Relaxed point defects in Ca4Ta6O19 (I23)

Each is one defect in a periodic cell, named by the atoms that it adds and removes. Nearby atoms may have rearranged, and its site needn't be the most stable one. Unless it was free, the lattice is the bulk crystal's, which may come from another functional.

O in place of one Ta atom (Ca16O77Ta23, charge -6, atomic moments summing to 0.9 μB), loosely relaxed in r2SCAN:
116
Lattice="-9.2567 -9.2567 0 -9.2567 0 -9.2567 0 -9.2567 -9.2567" pbc="T T T"
O -11.874 -12.076 -18.304
Ca -17.486 -17.007 -17.305
O -13.079 -13.918 -17.256
Ca -10.589 -10.594 -17.207
O -9.085 -6.556 -15.478
O -9.56 -11.875 -15.446
Ca -12.387 -14.972 -15.171
O -9.389 -9.246 -15.164
Ca -15.143 -12.491 -15.095
O -7.409 -10.865 -14.096
O -11.346 -7.608 -14.139
Ta -9.37 -7.691 -13.955
O -14.054 -17.218 -13.898
O -17.147 -13.871 -13.861
O -10.506 -13.942 -13.928
O -13.979 -10.512 -13.932
Ta -6.315 -9.257 -13.874
Ta -12.437 -9.245 -13.892
O -13.819 -13.851 -13.814
Ta -9.373 -10.811 -13.809
O -7.404 -7.646 -13.67
O -11.351 -10.881 -13.612
Ca -15.15 -15.232 -12.558
O -9.386 -9.253 -12.607
Ca -12.504 -12.684 -12.356
Ta -9.228 -4.672 -12.359
Ta -9.069 -13.994 -12.274
O -9.094 -11.955 -12.294
O -9.546 -6.627 -12.32
O -15.59 -9.474 -11.928
O -6.374 -9.438 -11.924
O -12.335 -9.006 -11.921
O -3.28 -9.019 -11.95
O -7.531 -14.253 -11.383
O -10.735 -13.737 -11.215
O -7.643 -4.918 -11.249
O -10.678 -4.382 -11.169
O -3.976 -11.305 -11.059
O -13.672 -11.213 -10.88
Ta -13.971 -9.265 -10.833
O -4.899 -7.378 -10.832
O -14.214 -7.228 -10.847
Ta -4.844 -9.583 -10.737
O -13.936 -13.934 -10.566
Ca -10.563 -7.907 -10.563
Ca -10.729 -17.135 -10.545
Ca -17.252 -10.608 -10.478
Ca -8.194 -10.801 -10.431
O -6.062 -11.267 -10.036
O -6.648 -3.091 -9.558
O -11.984 -15.414 -9.407
Ta -4.638 -12.38 -9.385
O -15.297 -9.518 -9.374
O -11.877 -6.439 -9.442
O -9.346 -15.405 -9.323
Ta -10.454 -13.896 -9.253
O -5.878 -13.912 -9.295
O -3.486 -9.347 -9.25
O -0.124 -9.248 -9.286
O -12.786 -9.125 -9.263
Ta -4.644 -6.232 -9.339
O -9.333 -5.918 -9.33
Ta -11.14 -4.61 -9.254
Ta -7.854 -4.633 -9.259
Ta -13.901 -12.356 -9.189
O -9.353 -12.385 -9.174
O -9.377 -9.266 -9.225
Ta -13.863 -6.098 -9.212
O -9.336 -3.34 -9.182
O -11.988 -12.356 -9.114
O -5.993 -8.997 -9.149
O -6.647 -6.168 -8.964
O -15.253 -7.277 -8.394
Ca -10.705 -10.649 -7.973
Ca -7.973 -7.919 -8.042
O -4.678 -4.596 -7.939
Ta -14.14 -9.065 -7.775
O -4.895 -11.278 -7.673
O -14.172 -11.154 -7.699
Ta -4.706 -9.268 -7.701
O -4.41 -7.295 -7.628
O -13.428 -7.188 -7.416
O -10.731 -14.037 -7.293
O -10.683 -4.881 -7.342
O -7.645 -4.324 -7.27
O -7.505 -13.533 -7.138
O -12.544 -9.461 -6.615
O -3.058 -9.474 -6.582
O -15.668 -9.103 -6.594
O -6.321 -9.036 -6.591
Ta -9.05 -13.773 -6.248
O -9.528 -11.852 -6.205
O -9.017 -6.605 -6.247
Ca -3.259 -5.817 -6.159
Ta -9.228 -4.571 -6.162
O -9.327 -9.256 -5.912
Ca -5.905 -3.284 -5.949
O -11.333 -7.674 -4.882
O -7.363 -10.854 -4.847
Ta -9.364 -7.701 -4.705
O -7.897 -4.636 -4.659
O -4.568 -4.641 -4.7
O -4.783 -1.281 -4.65
Ta -9.366 -10.803 -4.572
Ta -6.303 -9.253 -4.635
Ta -12.516 -9.238 -4.626
O -4.725 -7.986 -4.581
O -1.237 -4.559 -4.595
O -11.331 -10.819 -4.444
O -7.366 -7.653 -4.415
O -9.343 -9.249 -3.363
Ca -5.901 -6.003 -3.442
Ca -3.12 -3.49 -3.342
O -9.555 -6.66 -3.072
O -9.034 -11.895 -3.02
O -3.814 -4.603 -1.288

Ca in place of one O atom (Ca17O75Ta24, charge +2), loosely relaxed in r2SCAN:
116
Lattice="-9.2567 -9.2567 0 -9.2567 0 -9.2567 0 -9.2567 -9.2567" pbc="T T T"
Ca -10.841 -10.502 -17.279
Ca -17.344 -16.951 -17.202
O -13.93 -13.883 -17.217
O -9.452 -11.827 -15.597
O -9.098 -6.584 -15.473
Ca -12.633 -15.259 -15.216
Ca -15.178 -12.62 -15.244
O -9.149 -9.246 -15.19
O -7.22 -10.899 -14.378
O -13.837 -17.29 -14.212
Ta -6.124 -9.262 -14.066
O -11.149 -7.689 -14.064
O -17.244 -13.893 -13.901
O -13.881 -13.901 -13.91
O -10.487 -13.709 -13.905
Ta -9.222 -10.823 -13.886
Ta -9.152 -7.727 -13.885
O -13.826 -10.551 -13.752
Ta -12.299 -9.217 -13.831
O -7.187 -7.626 -13.797
O -11.154 -10.821 -13.706
Ca -12.535 -12.54 -12.705
O -9.057 -9.293 -12.646
Ca -15.229 -15.091 -12.545
Ta -9.311 -4.658 -12.366
Ta -9.251 -13.851 -12.345
O -8.91 -11.879 -12.295
O -9.381 -6.632 -12.279
O -6.118 -9.433 -12.084
O -3.082 -8.967 -11.999
O -12.108 -9.083 -11.847
O -15.456 -9.498 -11.738
O -7.663 -14.12 -11.243
O -10.838 -13.59 -11.249
O -7.684 -4.771 -11.226
O -10.843 -4.457 -11.205
O -13.592 -11.285 -10.937
O -4.443 -11.192 -10.846
Ca -17.356 -10.576 -10.822
Ta -4.615 -9.187 -10.835
O -4.903 -7.235 -10.824
Ta -13.713 -9.333 -10.749
O -14.139 -7.41 -10.721
Ca -10.592 -17.166 -10.567
Ca -7.856 -10.432 -10.648
O -14.152 -13.839 -10.49
Ca -10.538 -7.887 -10.446
O -11.988 -15.405 -9.538
O -6.653 -12.268 -9.492
O -6.74 -2.852 -9.468
O -11.941 -6.184 -9.428
O -9.31 -15.174 -9.281
Ta -7.769 -13.865 -9.297
Ta -10.876 -13.834 -9.257
Ta -14.002 -12.253 -9.299
Ta -4.699 -12.344 -9.308
O -12.361 -9.205 -9.251
O -9.16 -9.227 -9.279
O -5.923 -9.228 -9.269
O -3.316 -9.213 -9.283
Ta -7.73 -4.643 -9.298
O -9.307 -12.594 -9.23
Ta -13.92 -6.181 -9.208
Ta -4.697 -6.122 -9.196
O -9.25 -5.876 -9.226
Ta -10.831 -4.599 -9.198
O -9.283 -3.328 -9.197
O -6.644 -15.458 -9.053
O -11.958 -3.036 -9.081
O -9.091 -0.151 -9.108
O -12.013 -12.285 -9.017
O -6.673 -6.234 -8.953
Ca -10.486 -10.6 -8.094
O -4.703 -4.563 -7.97
Ca -7.923 -8.002 -7.877
Ta -13.754 -9.327 -7.787
O -4.827 -11.217 -7.706
Ta -4.688 -9.237 -7.701
O -13.701 -7.358 -7.693
O -14.314 -11.228 -7.598
O -4.43 -7.256 -7.645
Ca -7.655 -1.676 -7.573
O -10.858 -14.09 -7.294
O -7.674 -13.692 -7.306
O -7.615 -4.205 -7.29
O -10.85 -4.841 -7.244
O -15.567 -9.064 -6.888
O -12.158 -9.616 -6.702
O -3.102 -9.429 -6.559
O -6.15 -9.068 -6.478
O -9.457 -11.899 -6.253
Ta -9.248 -13.87 -6.187
O -8.964 -6.554 -6.203
Ta -9.21 -4.6 -6.185
O -9.168 -9.238 -5.912
Ca -3.197 -5.975 -5.863
Ca -5.749 -3.505 -5.825
O -11.188 -7.693 -4.925
O -4.604 -1.297 -4.752
O -7.26 -10.864 -4.746
Ta -9.252 -10.795 -4.684
Ta -12.291 -9.292 -4.731
Ta -9.207 -7.701 -4.62
O -1.31 -4.656 -4.635
O -7.954 -4.597 -4.647
Ta -6.124 -9.314 -4.457
O -4.588 -7.987 -4.454
O -4.507 -4.738 -4.518
O -11.216 -10.872 -4.418
O -7.255 -7.698 -4.325
O -9.277 -9.257 -3.331
Ca -3.274 -3.344 -3.257
Ca -5.85 -6.014 -3.226
O -9.115 -11.941 -3.1
O -9.531 -6.566 -3.065
O -4.669 -4.656 -1.294

Ca in place of one O atom (Ca17O75Ta24, charge +4), loosely relaxed in r2SCAN:
116
Lattice="-9.2567 -9.2567 0 -9.2567 0 -9.2567 0 -9.2567 -9.2567" pbc="T T T"
O -9.192 -9.3 -18.371
Ca -17.325 -16.912 -17.262
O -13.81 -13.982 -17.252
Ca -10.853 -10.47 -17.258
O -9.482 -11.795 -15.59
O -9.085 -6.613 -15.508
Ca -12.633 -15.213 -15.378
Ca -15.28 -12.747 -15.255
O -9.205 -9.25 -15.161
O -13.856 -17.547 -14.601
O -7.26 -10.902 -14.302
O -17.18 -13.887 -13.953
O -11.138 -7.582 -13.996
O -13.89 -13.955 -13.946
O -10.464 -13.641 -13.937
Ta -9.326 -10.809 -13.858
Ta -6.179 -9.376 -13.903
Ta -9.095 -7.711 -13.911
Ta -12.271 -9.08 -13.828
O -7.133 -7.657 -13.765
O -11.234 -10.778 -13.703
O -13.832 -10.335 -13.286
Ca -12.481 -12.592 -12.791
O -9.135 -9.258 -12.632
Ca -15.28 -15.067 -12.544
Ta -9.224 -13.828 -12.391
Ta -9.29 -4.615 -12.427
O -8.923 -11.854 -12.288
O -9.277 -6.592 -12.324
O -6.166 -9.425 -11.982
O -3.137 -8.94 -12.017
O -15.644 -9.453 -11.753
O -12.077 -9.076 -11.793
O -7.625 -14.119 -11.317
O -10.822 -13.539 -11.29
O -7.683 -4.733 -11.274
O -10.802 -4.438 -11.259
Ta -13.816 -9.624 -11.182
O -13.576 -11.533 -10.971
O -4.419 -11.165 -10.753
Ca -17.499 -10.58 -10.752
Ta -4.612 -9.21 -10.759
Ca -10.338 -7.838 -10.656
O -14.011 -7.606 -10.737
O -4.88 -7.212 -10.745
Ca -10.573 -17.02 -10.485
Ca -7.883 -10.56 -10.523
O -14.608 -13.777 -10.165
O -12.019 -15.241 -9.579
O -6.543 -12.361 -9.469
O -11.79 -6.225 -9.531
O -9.295 -15.153 -9.357
Ta -7.672 -13.933 -9.365
O -15.949 -11.871 -9.395
Ta -13.756 -6.27 -9.432
Ta -7.47 -4.536 -9.382
Ta -10.814 -13.717 -9.315
O -9.207 -12.555 -9.292
O -9.229 -9.224 -9.29
O -9.092 -5.821 -9.256
Ta -10.646 -4.616 -9.269
O -9.155 -3.294 -9.319
O -6.526 -15.485 -9.175
Ta -4.572 -12.42 -9.203
O -13.767 -9.841 -9.23
O -5.935 -9.236 -9.228
O -3.322 -9.17 -9.226
Ta -13.948 -12.145 -9.068
Ta -4.689 -6.114 -9.116
O -11.862 -3.052 -9.101
O -11.945 -12.168 -8.993
O -6.639 -6.225 -8.792
Ca -10.332 -10.637 -7.958
Ca -8.023 -7.884 -7.927
O -13.537 -7.477 -7.895
O -4.531 -4.502 -7.863
O -4.785 -11.226 -7.673
Ta -4.706 -9.23 -7.695
O -4.396 -7.256 -7.589
Ca -7.684 -1.686 -7.516
O -10.791 -14.045 -7.357
O -7.646 -13.816 -7.367
O -14.412 -11.27 -7.352
Ta -13.865 -9.275 -7.354
O -10.798 -4.829 -7.311
O -7.614 -4.15 -7.323
O -15.724 -9.066 -6.826
O -12.131 -9.71 -6.697
O -3.163 -9.452 -6.473
O -6.183 -9.03 -6.49
O -9.325 -11.914 -6.275
Ta -9.216 -13.894 -6.238
O -9.008 -6.533 -6.185
Ta -9.191 -4.562 -6.237
O -9.182 -9.231 -5.961
Ca -3.178 -5.827 -5.905
Ca -5.848 -3.574 -5.728
O -11.264 -7.722 -4.945
O -7.191 -10.84 -4.806
Ta -9.174 -10.783 -4.718
Ta -12.254 -9.391 -4.659
O -1.265 -4.667 -4.699
O -7.935 -4.561 -4.685
Ta -9.313 -7.683 -4.642
O -4.603 -1.355 -4.582
O -11.171 -10.936 -4.473
Ta -6.208 -9.186 -4.536
O -4.616 -7.913 -4.475
O -4.505 -4.74 -4.481
O -7.305 -7.646 -4.323
O -9.303 -9.252 -3.389
Ca -5.825 -6.032 -3.237
Ca -3.337 -3.353 -3.185
O -9.059 -11.92 -3.148
O -9.58 -6.536 -3.105
O -4.559 -4.686 -1.357

Ca in place of one O atom (Ca17O75Ta24, charge +3, atomic moments summing to 0.5 μB), loosely relaxed in r2SCAN:
116
Lattice="-9.2567 -9.2567 0 -9.2567 0 -9.2567 0 -9.2567 -9.2567" pbc="T T T"
Ca -10.822 -10.519 -17.302
Ca -17.335 -16.95 -17.2
O -13.922 -13.868 -17.222
O -9.461 -11.821 -15.592
O -9.095 -6.585 -15.473
Ca -12.594 -15.213 -15.194
Ca -15.189 -12.632 -15.237
O -9.147 -9.249 -15.181
O -7.227 -10.913 -14.367
O -13.848 -17.328 -14.271
O -11.149 -7.692 -14.058
Ta -6.155 -9.289 -14.025
O -17.236 -13.887 -13.905
O -13.882 -13.891 -13.895
O -10.489 -13.71 -13.907
Ta -9.236 -10.823 -13.881
Ta -12.305 -9.221 -13.892
Ta -9.147 -7.724 -13.89
O -7.181 -7.628 -13.784
O -11.168 -10.81 -13.678
O -13.834 -10.543 -13.734
Ca -12.551 -12.538 -12.677
O -9.06 -9.291 -12.639
Ca -15.234 -15.089 -12.543
Ta -9.302 -4.646 -12.37
Ta -9.249 -13.85 -12.35
O -8.919 -11.879 -12.293
O -9.368 -6.627 -12.286
O -6.131 -9.455 -12.064
O -3.088 -8.955 -11.979
O -15.456 -9.47 -11.755
O -12.119 -9.05 -11.849
O -10.838 -13.605 -11.251
O -7.659 -14.12 -11.247
O -7.681 -4.771 -11.227
O -10.834 -4.47 -11.205
O -13.641 -11.25 -10.878
O -4.435 -11.194 -10.857
Ca -17.342 -10.581 -10.837
Ta -13.706 -9.278 -10.841
Ta -4.631 -9.201 -10.814
O -4.912 -7.253 -10.814
O -14.117 -7.374 -10.738
Ca -10.548 -17.148 -10.565
Ca -7.894 -10.454 -10.63
O -14.124 -13.865 -10.497
Ca -10.463 -7.824 -10.507
O -11.981 -15.428 -9.531
O -6.643 -12.27 -9.495
O -6.723 -2.874 -9.472
O -11.927 -6.204 -9.434
O -9.296 -15.19 -9.293
Ta -10.855 -13.862 -9.264
Ta -7.753 -13.868 -9.302
Ta -13.965 -12.316 -9.298
Ta -4.69 -12.334 -9.307
O -9.213 -9.224 -9.282
O -5.939 -9.243 -9.266
O -3.337 -9.235 -9.271
Ta -7.725 -4.637 -9.299
O -9.295 -12.606 -9.238
O -12.581 -9.328 -9.221
Ta -13.905 -6.152 -9.216
Ta -4.69 -6.153 -9.187
O -9.246 -5.886 -9.233
Ta -10.827 -4.607 -9.201
O -9.281 -3.333 -9.193
O -6.624 -15.463 -9.056
O -11.952 -3.038 -9.089
O -9.07 -0.156 -9.113
O -11.995 -12.306 -9.031
O -6.663 -6.226 -8.946
Ca -10.485 -10.632 -8.077
O -4.682 -4.582 -7.956
Ca -7.961 -7.987 -7.885
O -14.316 -11.167 -7.71
O -4.831 -11.222 -7.692
Ta -4.702 -9.254 -7.712
O -13.657 -7.306 -7.67
Ta -13.745 -9.247 -7.628
O -4.428 -7.277 -7.637
Ca -7.651 -1.679 -7.584
O -10.847 -14.094 -7.3
O -7.67 -13.703 -7.312
O -7.613 -4.199 -7.287
O -10.844 -4.837 -7.248
O -15.595 -9.066 -6.853
O -12.127 -9.574 -6.675
O -3.095 -9.444 -6.572
O -6.17 -9.067 -6.489
O -9.454 -11.898 -6.258
Ta -9.241 -13.87 -6.19
O -8.977 -6.552 -6.205
Ta -9.205 -4.594 -6.185
O -9.173 -9.234 -5.915
Ca -3.185 -5.96 -5.862
Ca -5.742 -3.494 -5.829
O -11.198 -7.686 -4.904
O -4.61 -1.299 -4.788
O -7.268 -10.865 -4.737
Ta -9.262 -10.791 -4.69
Ta -12.289 -9.275 -4.666
Ta -9.21 -7.696 -4.623
O -1.303 -4.657 -4.639
O -7.951 -4.597 -4.648
Ta -6.144 -9.306 -4.495
O -4.59 -7.992 -4.459
O -4.509 -4.731 -4.527
O -11.228 -10.873 -4.425
O -7.258 -7.693 -4.333
O -9.284 -9.255 -3.335
Ca -3.264 -3.361 -3.255
Ca -5.864 -6 -3.244
O -9.125 -11.936 -3.102
O -9.523 -6.566 -3.066
O -4.651 -4.645 -1.294

Ca in place of one Ta atom (Ca17O76Ta23, charge -3), loosely relaxed in r2SCAN:
116
Lattice="-9.2567 -9.2567 0 -9.2567 0 -9.2567 0 -9.2567 -9.2567" pbc="T T T"
O -15.78 -15.882 -18.18
O -14.08 -13.844 -17.264
Ca -10.645 -10.595 -17.298
Ca -17.325 -17.208 -17.176
O -9.534 -11.88 -15.549
O -9.043 -6.618 -15.456
Ca -15.052 -12.532 -15.252
O -9.254 -9.232 -15.152
Ca -12.543 -15.221 -15.098
O -7.275 -10.844 -14.156
O -11.232 -7.642 -14.085
O -13.87 -17.231 -13.921
O -13.854 -13.87 -13.851
O -10.565 -13.902 -13.925
Ta -9.254 -10.816 -13.932
O -13.875 -10.524 -13.943
Ta -12.318 -9.255 -13.887
Ta -6.157 -9.257 -13.889
O -17.27 -14.003 -13.785
Ta -9.253 -7.697 -13.842
O -11.233 -10.87 -13.692
O -7.275 -7.669 -13.621
Ca -15.244 -15.106 -12.55
O -9.255 -9.281 -12.622
Ca -12.496 -12.623 -12.533
Ta -9.164 -13.896 -12.347
O -9.043 -11.896 -12.321
Ta -9.333 -4.646 -12.305
O -9.532 -6.636 -12.224
O -15.476 -9.474 -11.918
O -6.201 -9.502 -11.912
O -12.244 -9.095 -11.913
O -3.02 -8.924 -11.922
O -7.589 -14.227 -11.459
O -10.788 -13.669 -11.245
O -7.704 -4.863 -11.22
O -10.948 -4.394 -11.241
O -13.666 -11.256 -10.887
O -4.249 -11.193 -10.922
O -4.883 -7.259 -10.889
Ta -13.867 -9.273 -10.806
Ta -4.601 -9.234 -10.814
O -14.015 -7.319 -10.84
Ca -8.069 -10.563 -10.601
Ca -10.544 -17.084 -10.502
O -13.986 -13.88 -10.545
Ca -17.215 -10.571 -10.549
Ca -10.647 -7.92 -10.477
O -6.523 -11.887 -9.603
O -11.991 -15.411 -9.49
O -11.951 -6.205 -9.484
O -6.656 -3.016 -9.48
Ta -4.742 -12.303 -9.364
O -9.357 -15.306 -9.305
Ta -10.609 -13.884 -9.259
Ca -7.506 -13.883 -9.255
Ta -13.887 -12.342 -9.251
O -15.11 -9.356 -9.266
O -12.569 -9.292 -9.258
O -5.855 -9.151 -9.253
O -3.313 -9.217 -9.262
Ta -4.631 -6.168 -9.268
Ta -10.88 -4.629 -9.257
Ta -7.733 -4.626 -9.257
O -9.304 -3.352 -9.276
O -9.358 -12.462 -9.211
O -9.293 -9.224 -9.245
Ta -13.998 -6.207 -9.159
O -9.303 -5.903 -9.24
O -11.99 -12.356 -9.026
O -6.656 -6.237 -9.036
O -11.951 -3.052 -9.034
Ca -10.54 -10.684 -8.015
Ca -7.956 -7.94 -7.972
O -4.73 -4.629 -7.972
O -4.757 -11.191 -7.684
Ta -13.853 -9.274 -7.705
Ta -4.608 -9.237 -7.714
O -14.137 -11.25 -7.631
O -13.509 -7.315 -7.598
O -4.411 -7.254 -7.631
O -10.789 -14.102 -7.271
O -10.948 -4.865 -7.274
O -7.704 -4.391 -7.295
O -7.59 -13.539 -7.052
O -12.274 -9.585 -6.597
O -2.987 -9.417 -6.607
O -15.458 -9.011 -6.609
O -6.219 -9.04 -6.601
Ta -9.164 -13.875 -6.168
O -9.542 -11.9 -6.154
O -9.029 -6.591 -6.246
Ta -9.334 -4.612 -6.208
Ca -3.241 -5.89 -5.987
Ca -5.983 -3.405 -5.97
O -9.187 -9.267 -5.909
O -11.204 -7.701 -4.93
O -7.248 -10.89 -4.834
Ta -9.215 -7.709 -4.654
O -4.596 -4.641 -4.669
O -8.013 -4.52 -4.729
Ta -9.217 -10.806 -4.607
Ta -12.321 -9.257 -4.629
Ta -6.171 -9.259 -4.632
O -4.619 -7.99 -4.577
O -1.307 -4.612 -4.591
O -4.613 -1.283 -4.602
O -7.247 -7.626 -4.427
O -11.206 -10.813 -4.328
O -9.187 -9.247 -3.35
Ca -3.287 -3.296 -3.414
Ca -5.8 -5.978 -3.272
O -9.537 -6.614 -3.104
O -9.029 -11.924 -3.015
O -4.813 -4.666 -1.261
O -0.038 -0.031 -0.018

Ca in place of one Ta atom (Ca17O76Ta23, charge -2, atomic moments summing to 0.9 μB), relaxed in r2SCAN:
116
Lattice="-9.2567 -9.2567 0 -9.2567 0 -9.2567 0 -9.2567 -9.2567" pbc="T T T"
O -15.777 -15.888 -18.179
O -14.079 -13.845 -17.267
Ca -10.642 -10.592 -17.296
Ca -17.323 -17.218 -17.169
O -9.535 -11.882 -15.549
O -9.048 -6.617 -15.456
Ca -15.054 -12.528 -15.247
O -9.255 -9.233 -15.154
Ca -12.543 -15.224 -15.094
O -7.277 -10.845 -14.15
O -11.231 -7.645 -14.086
O -13.871 -17.231 -13.919
O -13.855 -13.87 -13.851
O -10.562 -13.904 -13.925
Ta -9.254 -10.812 -13.939
O -13.876 -10.524 -13.939
Ta -12.319 -9.254 -13.886
Ta -6.154 -9.256 -13.887
O -17.27 -14.003 -13.785
Ta -9.252 -7.699 -13.838
O -11.232 -10.868 -13.691
O -7.276 -7.669 -13.623
Ca -15.247 -15.108 -12.553
O -9.256 -9.281 -12.621
Ca -12.502 -12.615 -12.54
Ta -9.159 -13.895 -12.355
O -9.051 -11.899 -12.318
Ta -9.337 -4.645 -12.304
O -9.532 -6.634 -12.223
O -15.474 -9.473 -11.917
O -6.201 -9.5 -11.912
O -12.246 -9.089 -11.911
O -3.02 -8.928 -11.92
O -7.586 -14.228 -11.459
O -10.791 -13.667 -11.24
O -7.705 -4.859 -11.219
O -10.954 -4.399 -11.237
O -13.658 -11.257 -10.884
O -4.256 -11.196 -10.923
O -4.883 -7.259 -10.89
Ta -13.867 -9.276 -10.804
Ta -4.601 -9.229 -10.814
O -14.015 -7.316 -10.839
Ca -17.215 -10.569 -10.554
Ca -8.067 -10.549 -10.608
Ca -10.543 -17.097 -10.509
O -13.982 -13.881 -10.545
Ca -10.642 -7.923 -10.481
O -6.521 -11.882 -9.599
O -11.99 -15.411 -9.5
O -11.952 -6.208 -9.481
O -6.654 -3.017 -9.48
Ta -4.732 -12.303 -9.364
O -9.355 -15.306 -9.305
Ta -10.61 -13.884 -9.254
Ca -7.497 -13.884 -9.255
Ta -13.891 -12.342 -9.252
O -15.11 -9.358 -9.266
O -12.569 -9.287 -9.255
O -5.856 -9.153 -9.252
O -3.314 -9.22 -9.264
Ta -4.642 -6.167 -9.269
Ta -10.872 -4.626 -9.257
Ta -7.737 -4.626 -9.256
O -9.306 -3.35 -9.275
O -9.355 -12.461 -9.217
O -9.293 -9.227 -9.245
Ta -13.992 -6.207 -9.161
O -9.304 -5.903 -9.239
O -11.987 -12.358 -9.019
O -6.656 -6.238 -9.035
O -11.953 -3.048 -9.034
Ca -10.541 -10.676 -8.008
Ca -7.959 -7.943 -7.969
O -4.728 -4.63 -7.975
O -4.76 -11.194 -7.685
Ta -13.854 -9.282 -7.705
Ta -4.609 -9.235 -7.715
O -14.132 -11.251 -7.629
O -13.515 -7.312 -7.597
O -4.402 -7.253 -7.636
O -10.788 -14.106 -7.276
O -10.954 -4.862 -7.277
O -7.706 -4.392 -7.296
O -7.588 -13.539 -7.055
O -12.273 -9.577 -6.596
O -2.991 -9.422 -6.608
O -15.457 -9.014 -6.608
O -6.216 -9.038 -6.602
Ta -9.159 -13.877 -6.163
O -9.542 -11.904 -6.157
O -9.033 -6.591 -6.247
Ta -9.337 -4.615 -6.212
Ca -3.241 -5.896 -5.981
Ca -5.985 -3.402 -5.97
O -9.188 -9.267 -5.911
O -11.203 -7.7 -4.923
O -7.25 -10.887 -4.835
Ta -9.215 -7.713 -4.656
O -4.596 -4.64 -4.67
O -8.013 -4.52 -4.729
Ta -9.219 -10.805 -4.609
Ta -12.321 -9.257 -4.627
Ta -6.169 -9.258 -4.63
O -4.619 -7.989 -4.581
O -1.305 -4.612 -4.59
O -4.614 -1.281 -4.601
O -7.249 -7.626 -4.427
O -11.205 -10.813 -4.332
O -9.188 -9.248 -3.351
Ca -3.287 -3.293 -3.418
Ca -5.797 -5.984 -3.28
O -9.537 -6.61 -3.101
O -9.034 -11.924 -3.016
O -4.814 -4.664 -1.259
O -0.035 -0.03 -0.017

Ta in place of one O atom (Ca16O75Ta25, charge +1), loosely relaxed in r2SCAN:
116
Lattice="-9.2567 -9.2567 0 -9.2567 0 -9.2567 0 -9.2567 -9.2567" pbc="T T T"
O -13.074 -13.754 -17.701
Ca -10.505 -10.719 -16.867
Ca -16.021 -16.018 -16.004
O -8.99 -6.539 -15.375
O -9.385 -11.961 -15.324
Ca -12.314 -15.079 -15.191
Ca -15.232 -12.386 -15.076
O -9.311 -9.337 -15.136
O -7.264 -10.9 -14.107
O -11.226 -7.73 -14.126
O -13.964 -13.991 -13.991
O -13.936 -10.59 -13.957
Ta -12.444 -9.324 -13.97
Ta -9.274 -7.798 -13.973
O -10.61 -13.912 -13.851
O -17.321 -13.73 -13.834
Ta -6.107 -9.459 -13.751
O -7.179 -7.723 -13.789
O -11.258 -10.886 -13.668
Ta -9.287 -10.88 -13.72
O -13.702 -17.682 -13.004
Ca -12.594 -12.612 -12.63
O -9.197 -9.276 -12.554
Ca -15.22 -15.148 -12.425
Ta -9.333 -4.669 -12.379
Ta -9.38 -14.058 -12.314
O -9.468 -6.59 -12.324
O -9.041 -11.996 -12.213
O -18.335 -11.874 -12.024
O -15.396 -9.322 -11.977
O -12.27 -9.048 -11.988
O -6.346 -9.562 -11.842
O -2.632 -9.475 -11.627
O -10.923 -4.067 -11.263
O -7.711 -14.15 -11.192
O -10.913 -13.655 -11.19
O -7.713 -4.824 -11.226
O -4.429 -11.214 -11.085
Ta -4.574 -9.14 -10.976
O -14.081 -7.218 -10.987
O -13.703 -11.185 -10.898
Ta -13.81 -9.201 -10.855
O -4.925 -7.252 -10.766
Ca -10.487 -8.023 -10.673
O -13.976 -13.86 -10.57
Ca -16.872 -10.437 -10.625
Ca -10.579 -17.035 -10.452
Ca -7.934 -10.565 -10.507
O -11.796 -6.223 -9.799
O -6.587 -12.327 -9.461
Ta -4.658 -12.223 -9.51
Ta -13.725 -6.148 -9.457
O -12.017 -15.404 -9.405
O -5.83 -9.525 -9.393
O -6.66 -2.976 -9.446
O -9.317 -15.151 -9.302
Ta -7.782 -13.906 -9.277
Ta -13.939 -12.321 -9.339
O -15.058 -9.206 -9.28
O -9.213 -9.219 -9.297
O -12.487 -9.099 -9.309
O -3.41 -9.059 -9.332
Ta -7.841 -4.565 -9.304
O -9.373 -3.217 -9.334
Ta -10.869 -13.839 -9.208
O -9.414 -5.738 -9.235
Ta -11.004 -4.519 -9.19
O -9.277 -12.584 -9.108
O -6.718 -6.173 -9.059
Ta -4.75 -6.147 -9.136
O -11.971 -12.262 -9.043
O -6.384 -15.228 -8.944
O -4.724 -4.571 -7.973
Ca -10.421 -10.503 -7.911
Ta -4.66 -9.368 -7.824
Ta -13.744 -9.229 -7.761
Ca -8.111 -7.942 -7.814
O -4.734 -11.357 -7.727
O -14.097 -11.143 -7.745
O -4.574 -7.332 -7.65
O -13.602 -7.125 -7.725
O -10.915 -14.134 -7.253
O -10.82 -4.532 -7.292
O -7.691 -4.416 -7.308
O -7.639 -13.772 -7.208
O -3.041 -9.503 -6.681
O -6.257 -9.178 -6.688
O -12.229 -9.547 -6.539
O -15.047 -8.843 -6.393
Ta -9.354 -13.736 -6.171
O -9.545 -11.877 -6.2
O -9.247 -9.256 -6.241
O -9.33 -6.602 -6.231
Ta -9.166 -4.719 -6.115
Ca -5.892 -3.315 -6.084
Ca -3.37 -6.099 -5.927
O -11.411 -7.652 -4.795
O -4.767 -4.769 -4.799
O -7.315 -10.866 -4.692
Ta -6.346 -9.187 -4.705
O -4.669 -8.007 -4.73
O -4.577 -1.477 -4.7
Ta -9.279 -10.56 -4.564
Ta -12.147 -9.444 -4.574
Ta -9.435 -8.022 -4.612
O -8.011 -4.736 -4.561
O -1.364 -4.67 -4.619
O -7.401 -7.597 -4.549
O -11.198 -11.129 -4.089
Ca -3.563 -3.499 -3.504
Ca -6.103 -5.951 -3.445
O -9.553 -6.686 -2.957
O -9.337 -9.486 -2.741
Ta -1.403 -1.851 -1.839
O -4.698 -4.566 -1.469
O -2.51 -2.552 -0.197
